Relaxed structures: P63/mmc Ti3SiC2(0001) on Fm-3m MgO(100)

8 cells of Ti3SiC2(0001) on 7 of MgO(100), with [11-20] along [011]; the film is strained by −2.5% and −3.5% in the plane and +1.9% along its normal. The learned potential PET-MAD placed the film on the substrate, for up to three pairs of terminations. DFT then relaxed up to 6 Å on each side of the interface, with the rest of the substrate held and the rest of the film rigid, and the same atoms of each slab alone.

The interface (32 C, 63 Mg, 63 O, 16 Si and 48 Ti atoms), relaxed in r2SCAN+rVV10:
222
Lattice="2.9591 0 0 0 20.7135 0 0 0 50.4" pbc="T T F"
O 1.477 1.479 7.546
O 1.477 4.438 7.546
O 1.477 7.397 7.546
O 1.477 10.356 7.546
O 1.477 13.316 7.546
O 1.477 16.275 7.546
O 1.477 19.234 7.546
Mg 2.956 0 7.562
Mg 2.956 2.959 7.562
Mg 2.956 5.918 7.562
Mg 2.956 8.877 7.562
Mg 2.956 11.836 7.562
Mg 2.956 14.795 7.562
Mg 2.956 17.754 7.562
O 2.956 0 9.669
Mg 1.477 1.479 9.651
O 2.956 2.958 9.669
Mg 1.477 4.439 9.651
O 2.956 5.918 9.669
Mg 1.477 7.397 9.651
O 2.956 8.877 9.669
Mg 1.477 10.357 9.651
O 2.956 11.836 9.669
Mg 1.477 13.316 9.651
O 2.956 14.795 9.669
Mg 1.477 16.275 9.651
O 2.956 17.754 9.669
Mg 1.477 19.234 9.651
Mg 2.957 0 11.745
Mg 2.957 2.959 11.745
Mg 2.957 5.918 11.745
Mg 2.957 8.877 11.745
Mg 2.957 11.836 11.745
Mg 2.957 14.795 11.745
Mg 2.957 17.754 11.745
O 1.478 1.479 11.763
O 1.478 4.438 11.763
O 1.478 7.397 11.763
O 1.478 10.356 11.763
O 1.478 13.315 11.763
O 1.478 16.274 11.763
O 1.478 19.233 11.763
O 0 0 13.845
Mg 1.48 1.48 13.845
O 0 2.959 13.845
Mg 1.48 4.439 13.845
O 0 5.918 13.845
Mg 1.48 7.398 13.845
O 0 8.877 13.845
Mg 1.48 10.357 13.845
O 0 11.836 13.845
Mg 1.48 13.316 13.845
O 0 14.795 13.845
Mg 1.48 16.275 13.845
O 0 17.754 13.845
Mg 1.48 19.234 13.845
Mg 0 0 15.938
O 1.48 1.48 15.938
Mg 0 2.959 15.938
O 1.48 4.439 15.938
Mg 0 5.918 15.938
O 1.48 7.398 15.938
Mg 0 8.877 15.938
O 1.48 10.357 15.938
Mg 0 11.836 15.938
O 1.48 13.316 15.938
Mg 0 14.795 15.938
O 1.48 16.275 15.938
Mg 0 17.754 15.938
O 1.48 19.234 15.938
O 0 0 18.03
Mg 1.48 1.48 18.03
O 0 2.959 18.03
Mg 1.48 4.439 18.03
O 0 5.918 18.03
Mg 1.48 7.398 18.03
O 0 8.877 18.03
Mg 1.48 10.357 18.03
O 0 11.836 18.03
Mg 1.48 13.316 18.03
O 0 14.795 18.03
Mg 1.48 16.275 18.03
O 0 17.754 18.03
Mg 1.48 19.234 18.03
O 1.48 1.45 20.093
Mg 0.001 2.908 20.12
O 1.48 4.443 20.144
Mg 0.001 5.889 20.145
Mg 0.001 11.857 20.145
O 1.48 13.312 20.112
Mg 0.001 14.8 20.118
O 1.48 16.268 20.106
Mg 0.001 17.742 20.111
O 1.48 19.209 20.1
Mg 0.001 20.674 20.107
O 1.48 7.391 20.172
Mg 0.001 8.882 20.151
O 1.48 10.323 20.172
Mg 1.48 1.378 22.186
O 0.001 2.863 22.162
Mg 1.48 4.316 22.23
Mg 1.481 7.361 22.231
O 0.002 11.873 22.205
Mg 1.481 13.359 22.231
O 0.002 14.819 22.196
Mg 1.481 16.275 22.203
O 0.001 17.735 22.199
Mg 1.481 19.192 22.206
O 0.001 20.633 22.176
Mg 1.482 10.425 22.286
O 0.001 5.911 22.351
O 0.002 8.813 22.418
O 1.481 1.283 24.242
O 1.481 4.155 24.226
Mg 0.001 2.671 24.314
O 1.483 10.566 24.294
O 1.482 13.446 24.322
Mg 0.002 14.896 24.341
O 1.482 16.311 24.316
Mg 0.002 17.71 24.31
Mg 0.002 20.604 24.341
Mg 0.003 12.004 24.39
O 1.481 19.152 24.363
Mg 0.001 5.442 24.497
Mg 0.004 9.216 24.526
O 1.486 8.243 25.703
Ti 1.487 0.974 26.931
Ti 1.487 16.358 26.894
Ti 0.009 19.043 27.004
Ti 0.009 3.542 27.146
Ti 1.487 6.12 27.078
Ti 0.008 8.589 27.139
Ti 1.487 11.134 27.062
Ti 0.008 13.733 27.062
C 0.008 17.263 28.041
C 0.008 1.772 28.13
C 1.488 14.655 28.081
C 1.488 19.899 28.063
C 1.488 4.377 28.183
C 0.008 6.93 28.207
C 1.487 9.503 28.239
C 0.008 12.044 28.16
Ti 0.008 0.029 29.424
Ti 0.008 15.551 29.416
Ti 1.488 18.124 29.415
Ti 1.488 2.601 29.476
Ti 0.008 5.212 29.504
Ti 1.487 7.789 29.515
Ti 0.008 10.366 29.492
Ti 1.488 12.945 29.468
C 1.488 0.873 30.732
C 0.008 13.828 30.741
C 1.488 16.413 30.715
C 0.008 19.002 30.722
C 0.008 3.469 30.758
C 1.488 6.058 30.77
C 0.008 8.647 30.773
C 1.488 11.238 30.765
Ti 0.008 1.744 31.88
Ti 1.488 4.333 31.88
Ti 0.008 6.923 31.88
Ti 1.488 9.512 31.88
Ti 0.008 12.101 31.88
Ti 1.488 14.69 31.88
Ti 0.008 17.279 31.88
Ti 1.488 19.869 31.88
Si 0.012 0.027 33.938
Si 1.492 2.617 33.938
Si 0.012 5.206 33.938
Si 1.492 7.795 33.938
Si 0.012 10.384 33.938
Si 1.492 12.973 33.938
Si 0.012 15.563 33.938
Si 1.492 18.152 33.938
Ti 0.011 1.745 35.996
Ti 1.491 4.334 35.996
Ti 0.011 6.924 35.996
Ti 1.491 9.513 35.996
Ti 0.011 12.102 35.996
Ti 1.491 14.691 35.996
Ti 0.011 17.28 35.996
Ti 1.491 19.869 35.996
C 1.489 0.879 37.136
C 0.01 3.468 37.136
C 1.489 6.057 37.136
C 0.01 8.646 37.136
C 1.489 11.235 37.136
C 0.01 13.825 37.136
C 1.489 16.414 37.136
C 0.01 19.003 37.136
Ti 0.008 0.016 38.438
Ti 1.487 2.605 38.438
Ti 0.008 5.194 38.438
Ti 1.487 7.783 38.438
Ti 0.008 10.372 38.438
Ti 1.487 12.962 38.438
Ti 0.008 15.551 38.438
Ti 1.487 18.14 38.438
C 0.008 1.738 39.736
C 1.488 4.327 39.736
C 0.008 6.917 39.736
C 1.488 9.506 39.736
C 0.008 12.095 39.736
C 1.488 14.684 39.736
C 0.008 17.273 39.736
C 1.488 19.863 39.736
Ti 1.488 0.875 40.885
Ti 0.009 3.464 40.885
Ti 1.488 6.053 40.885
Ti 0.009 8.642 40.885
Ti 1.488 11.232 40.885
Ti 0.009 13.821 40.885
Ti 1.488 16.41 40.885
Ti 0.009 18.999 40.885
Si 2.959 0.009 43.01
Si 1.479 2.598 43.01
Si 2.959 5.188 43.01
Si 1.479 7.777 43.01
Si 2.959 10.366 43.01
Si 1.479 12.955 43.01
Si 2.959 15.544 43.01
Si 1.479 18.134 43.01

The strained slab of P63/mmc Ti3SiC2(0001) alone (32 C, 16 Si and 48 Ti atoms), relaxed in r2SCAN+rVV10:
96
Lattice="2.9591 0 0 0 20.7135 0 0 0 30.24" pbc="T T F"
Ti 1.501 0.674 7.163
Ti 0.022 3.263 7.163
Ti 1.501 5.852 7.163
Ti 0.022 8.441 7.163
Ti 1.501 11.031 7.163
Ti 0.022 13.62 7.163
Ti 1.501 16.209 7.163
Ti 0.022 18.798 7.163
C 0.022 1.538 8.244
C 1.501 4.127 8.244
C 0.022 6.716 8.244
C 1.501 9.305 8.244
C 0.022 11.895 8.244
C 1.501 14.484 8.244
C 0.022 17.073 8.244
C 1.501 19.662 8.244
Ti 1.501 2.401 9.575
Ti 0.022 4.991 9.575
Ti 1.501 7.58 9.575
Ti 0.022 10.169 9.575
Ti 1.501 12.758 9.575
Ti 0.022 15.347 9.575
Ti 1.501 17.937 9.575
Ti 0.022 20.526 9.575
C 1.501 0.677 10.858
C 0.022 3.266 10.858
C 1.501 5.856 10.858
C 0.022 8.445 10.858
C 1.501 11.034 10.858
C 0.022 13.623 10.858
C 1.501 16.212 10.858
C 0.022 18.801 10.858
Ti 0.021 1.542 11.988
Ti 1.501 4.131 11.988
Ti 0.021 6.72 11.988
Ti 1.501 9.309 11.988
Ti 0.021 11.899 11.988
Ti 1.501 14.488 11.988
Ti 0.021 17.077 11.988
Ti 1.501 19.666 11.988
Si 1.505 2.414 14.045
Si 0.025 5.003 14.045
Si 1.505 7.593 14.045
Si 0.025 10.182 14.045
Si 1.505 12.771 14.045
Si 0.025 15.36 14.045
Si 1.505 17.95 14.045
Si 0.025 20.539 14.045
Ti 0.025 1.543 16.103
Ti 1.504 4.132 16.103
Ti 0.025 6.721 16.103
Ti 1.504 9.31 16.103
Ti 0.025 11.9 16.103
Ti 1.504 14.489 16.103
Ti 0.025 17.078 16.103
Ti 1.504 19.667 16.103
C 1.503 0.676 17.243
C 0.023 3.266 17.243
C 1.503 5.855 17.243
C 0.023 8.444 17.243
C 1.503 11.033 17.243
C 0.023 13.622 17.243
C 1.503 16.212 17.243
C 0.023 18.801 17.243
Ti 1.501 2.402 18.545
Ti 0.021 4.992 18.545
Ti 1.501 7.581 18.545
Ti 0.021 10.17 18.545
Ti 1.501 12.759 18.545
Ti 0.021 15.348 18.545
Ti 1.501 17.938 18.545
Ti 0.021 20.527 18.545
C 0.022 1.536 19.843
C 1.501 4.125 19.843
C 0.022 6.714 19.843
C 1.501 9.304 19.843
C 0.022 11.893 19.843
C 1.501 14.482 19.843
C 0.022 17.071 19.843
C 1.501 19.66 19.843
Ti 1.501 0.672 20.992
Ti 0.022 3.262 20.992
Ti 1.501 5.851 20.992
Ti 0.022 8.44 20.992
Ti 1.501 11.029 20.992
Ti 0.022 13.618 20.992
Ti 1.501 16.208 20.992
Ti 0.022 18.797 20.992
Si 1.492 2.396 23.117
Si 0.013 4.985 23.117
Si 1.492 7.574 23.117
Si 0.013 10.164 23.117
Si 1.492 12.753 23.117
Si 0.013 15.342 23.117
Si 1.492 17.931 23.117
Si 0.013 20.52 23.117

The interface (32 C, 63 Mg, 63 O, 16 Si and 48 Ti atoms), relaxed in r2SCAN+rVV10:
222
Lattice="2.9591 0 0 0 20.7135 0 0 0 50.4" pbc="T T F"
Mg 2.956 0 7.438
O 1.477 1.479 7.422
Mg 2.956 2.959 7.438
O 1.477 4.438 7.422
Mg 2.956 5.918 7.438
O 1.477 7.397 7.422
Mg 2.956 8.877 7.438
O 1.477 10.356 7.422
Mg 2.956 11.836 7.438
O 1.477 13.316 7.422
Mg 2.956 14.795 7.438
O 1.477 16.275 7.422
Mg 2.956 17.754 7.438
O 1.477 19.234 7.422
O 2.956 0 9.545
Mg 1.477 1.479 9.526
O 2.956 2.958 9.545
Mg 1.477 4.439 9.526
O 2.956 5.918 9.545
Mg 1.477 7.397 9.526
O 2.956 8.877 9.545
Mg 1.477 10.357 9.526
O 2.956 11.836 9.545
Mg 1.477 13.316 9.526
O 2.956 14.795 9.545
Mg 1.477 16.275 9.526
O 2.956 17.754 9.545
Mg 1.477 19.234 9.526
Mg 2.957 0 11.62
O 1.478 1.479 11.638
Mg 2.957 2.959 11.62
O 1.478 4.438 11.638
Mg 2.957 5.918 11.62
O 1.478 7.397 11.638
Mg 2.957 8.877 11.62
O 1.478 10.356 11.638
Mg 2.957 11.836 11.62
O 1.478 13.315 11.638
Mg 2.957 14.795 11.62
O 1.478 16.274 11.638
Mg 2.957 17.754 11.62
O 1.478 19.233 11.638
O 0 0 13.72
Mg 1.48 1.48 13.72
O 0 2.959 13.72
Mg 1.48 4.439 13.72
O 0 5.918 13.72
Mg 1.48 7.398 13.72
O 0 8.877 13.72
Mg 1.48 10.357 13.72
O 0 11.836 13.72
Mg 1.48 13.316 13.72
O 0 14.795 13.72
Mg 1.48 16.275 13.72
O 0 17.754 13.72
Mg 1.48 19.234 13.72
Mg 0 0 15.813
O 1.48 1.48 15.813
Mg 0 2.959 15.813
O 1.48 4.439 15.813
Mg 0 5.918 15.813
O 1.48 7.398 15.813
Mg 0 8.877 15.813
O 1.48 10.357 15.813
Mg 0 11.836 15.813
O 1.48 13.316 15.813
Mg 0 14.795 15.813
O 1.48 16.275 15.813
Mg 0 17.754 15.813
O 1.48 19.234 15.813
O 0 0 17.905
Mg 1.48 1.48 17.905
O 0 2.959 17.905
Mg 1.48 4.439 17.905
O 0 5.918 17.905
Mg 1.48 7.398 17.905
O 0 8.877 17.905
Mg 1.48 10.357 17.905
O 0 11.836 17.905
Mg 1.48 13.316 17.905
O 0 14.795 17.905
Mg 1.48 16.275 17.905
O 0 17.754 17.905
Mg 1.48 19.234 17.905
Mg 0 0.001 19.992
O 1.48 1.488 19.976
Mg 0 2.955 19.999
O 1.48 4.459 19.989
Mg 0 5.904 20.022
O 1.48 7.439 20.038
Mg 0 8.864 20.01
O 1.48 10.361 20.033
Mg 0 11.847 20.005
O 1.48 13.274 20.042
Mg 0 14.81 20.021
O 1.48 16.254 19.991
Mg 0 17.764 19.999
O 1.48 19.224 19.977
O 0 20.71 22.04
Mg 1.48 1.475 22.077
O 0 2.971 22.066
Mg 1.48 4.414 22.106
O 0 5.931 22.094
Mg 1.48 10.35 22.071
O 0 14.779 22.092
Mg 1.48 16.303 22.1
O 0 17.746 22.07
Mg 1.48 19.244 22.083
Mg 1.48 7.377 22.158
Mg 1.48 13.342 22.158
O 0 8.953 22.259
O 0 11.765 22.283
O 1.48 1.459 24.109
O 1.48 19.257 24.137
Mg 0 0.004 24.161
Mg 0 2.907 24.231
O 1.48 4.419 24.187
Mg 0 5.84 24.228
O 1.48 7.359 24.174
O 1.48 13.37 24.197
Mg 0 14.882 24.22
O 1.48 16.287 24.169
Mg 0 17.814 24.23
Mg 0 12.049 24.417
Mg 0 8.669 24.458
O 1.482 10.281 25.082
Si 1.482 10.495 26.812
Si 1.482 0.274 27.07
Si 0.001 2.334 27.065
Si 1.482 5.407 27.071
Si 0.001 7.464 27.098
Si 0.002 12.517 27.11
Si 1.482 15.799 27.075
Si 0.002 17.841 27.071
Ti 0.002 9.429 29.018
Ti 0.002 4.257 29.109
Ti 0.002 14.611 29.088
Ti 0.002 19.787 29.102
Ti 1.481 1.672 29.233
Ti 1.481 6.853 29.229
Ti 1.481 12.012 29.209
Ti 1.481 17.196 29.236
C 1.481 8.597 30.242
C 0.002 0.787 30.316
C 1.481 3.411 30.281
C 0.002 5.971 30.318
C 0.002 11.135 30.286
C 1.481 13.751 30.256
C 0.002 16.31 30.315
C 1.482 18.941 30.276
Ti 0.002 2.534 31.598
Ti 1.482 5.113 31.587
Ti 0.002 7.722 31.583
Ti 1.482 10.285 31.563
Ti 0.002 12.884 31.587
Ti 1.482 15.46 31.586
Ti 0.002 18.066 31.596
Ti 1.482 20.644 31.586
C 1.482 1.664 32.875
C 0.002 4.253 32.875
C 1.482 6.842 32.875
C 0.002 9.431 32.875
C 1.482 12.02 32.875
C 0.002 14.61 32.875
C 1.482 17.199 32.875
C 0.002 19.788 32.875
Ti 0.002 0.799 34.013
Ti 1.482 3.388 34.013
Ti 0.002 5.977 34.013
Ti 1.482 8.566 34.013
Ti 0.002 11.156 34.013
Ti 1.482 13.745 34.013
Ti 0.002 16.334 34.013
Ti 1.482 18.923 34.013
Si 0.001 2.518 36.073
Si 1.48 5.107 36.073
Si 0.001 7.697 36.073
Si 1.48 10.286 36.073
Si 0.001 12.875 36.073
Si 1.48 15.464 36.073
Si 0.001 18.053 36.073
Si 1.48 20.643 36.073
Ti 0 0.799 38.133
Ti 1.479 3.388 38.133
Ti 0 5.977 38.133
Ti 1.479 8.566 38.133
Ti 0 11.156 38.133
Ti 1.479 13.745 38.133
Ti 0 16.334 38.133
Ti 1.479 18.923 38.133
C 1.48 1.663 39.265
C 0 4.253 39.265
C 1.48 6.842 39.265
C 0 9.431 39.265
C 1.48 12.02 39.265
C 0 14.609 39.265
C 1.48 17.199 39.265
C 0 19.788 39.265
Ti 2.958 2.529 40.561
Ti 1.479 5.118 40.561
Ti 2.958 7.707 40.561
Ti 1.479 10.296 40.561
Ti 2.958 12.886 40.561
Ti 1.479 15.475 40.561
Ti 2.958 18.064 40.561
Ti 1.479 20.653 40.561
C 2.958 0.802 41.891
C 1.478 3.391 41.891
C 2.958 5.981 41.891
C 1.478 8.57 41.891
C 2.958 11.159 41.891
C 1.478 13.748 41.891
C 2.958 16.337 41.891
C 1.478 18.927 41.891
Ti 1.477 1.668 42.999
Ti 2.957 4.258 42.999
Ti 1.477 6.847 42.999
Ti 2.957 9.436 42.999
Ti 1.477 12.025 42.999
Ti 2.957 14.614 42.999
Ti 1.477 17.203 42.999
Ti 2.957 19.793 42.999

The strained slab of P63/mmc Ti3SiC2(0001) alone (32 C, 16 Si and 48 Ti atoms), relaxed in r2SCAN+rVV10:
96
Lattice="2.9591 0 0 0 20.7135 0 0 0 30.24" pbc="T T F"
Si 1.482 4.203 6.887
Si 1.481 14.536 6.888
Si 1.482 0.163 7.192
Si 0.002 2.186 7.178
Si 0.002 6.126 7.23
Si 1.482 10.507 7.187
Si 0.002 12.525 7.176
Si 0.002 16.466 7.23
Ti 0.002 4.245 9.305
Ti 1.482 6.825 9.331
Ti 0.002 9.499 9.284
Ti 0.002 14.602 9.306
Ti 1.482 17.182 9.33
Ti 0.002 19.856 9.282
Ti 1.482 1.691 9.387
Ti 1.482 12.047 9.386
C 1.482 8.583 10.378
C 1.482 18.939 10.378
C 0.002 0.803 10.472
C 1.482 3.412 10.46
C 0.002 5.986 10.462
C 0.002 11.16 10.472
C 1.482 13.768 10.46
C 0.002 16.343 10.462
Ti 1.482 5.127 11.749
Ti 0.002 7.719 11.733
Ti 1.482 10.297 11.749
Ti 1.482 15.484 11.75
Ti 0.002 18.076 11.732
Ti 1.482 20.653 11.748
Ti 0.002 2.541 11.765
Ti 0.002 12.897 11.765
C 1.482 1.672 13.033
C 0.002 4.262 13.033
C 1.482 6.851 13.033
C 0.002 9.44 13.033
C 1.482 12.029 13.033
C 0.002 14.618 13.033
C 1.482 17.207 13.033
C 0.002 19.797 13.033
Ti 0.002 0.808 14.172
Ti 1.482 3.397 14.172
Ti 0.002 5.986 14.172
Ti 1.482 8.575 14.172
Ti 0.002 11.164 14.172
Ti 1.482 13.753 14.172
Ti 0.002 16.343 14.172
Ti 1.482 18.932 14.172
Si 0.001 2.527 16.231
Si 1.481 5.116 16.231
Si 0.001 7.705 16.231
Si 1.481 10.295 16.231
Si 0.001 12.884 16.231
Si 1.481 15.473 16.231
Si 0.001 18.062 16.231
Si 1.481 20.651 16.231
Ti 0 0.808 18.291
Ti 1.48 3.397 18.291
Ti 0 5.986 18.291
Ti 1.48 8.575 18.291
Ti 0 11.164 18.291
Ti 1.48 13.753 18.291
Ti 0 16.343 18.291
Ti 1.48 18.932 18.291
C 1.48 1.672 19.423
C 0 4.261 19.423
C 1.48 6.851 19.423
C 0 9.44 19.423
C 1.48 12.029 19.423
C 0 14.618 19.423
C 1.48 17.207 19.423
C 0 19.797 19.423
Ti 2.959 2.538 20.719
Ti 1.479 5.127 20.719
Ti 2.959 7.716 20.719
Ti 1.479 10.305 20.719
Ti 2.959 12.894 20.719
Ti 1.479 15.483 20.719
Ti 2.959 18.073 20.719
Ti 1.479 20.662 20.719
C 2.958 0.811 22.049
C 1.479 3.4 22.049
C 2.958 5.989 22.049
C 1.479 8.579 22.049
C 2.958 11.168 22.049
C 1.479 13.757 22.049
C 2.958 16.346 22.049
C 1.479 18.935 22.049
Ti 1.478 1.677 23.157
Ti 2.958 4.266 23.157
Ti 1.478 6.856 23.157
Ti 2.958 9.445 23.157
Ti 1.478 12.034 23.157
Ti 2.958 14.623 23.157
Ti 1.478 17.212 23.157
Ti 2.958 19.802 23.157
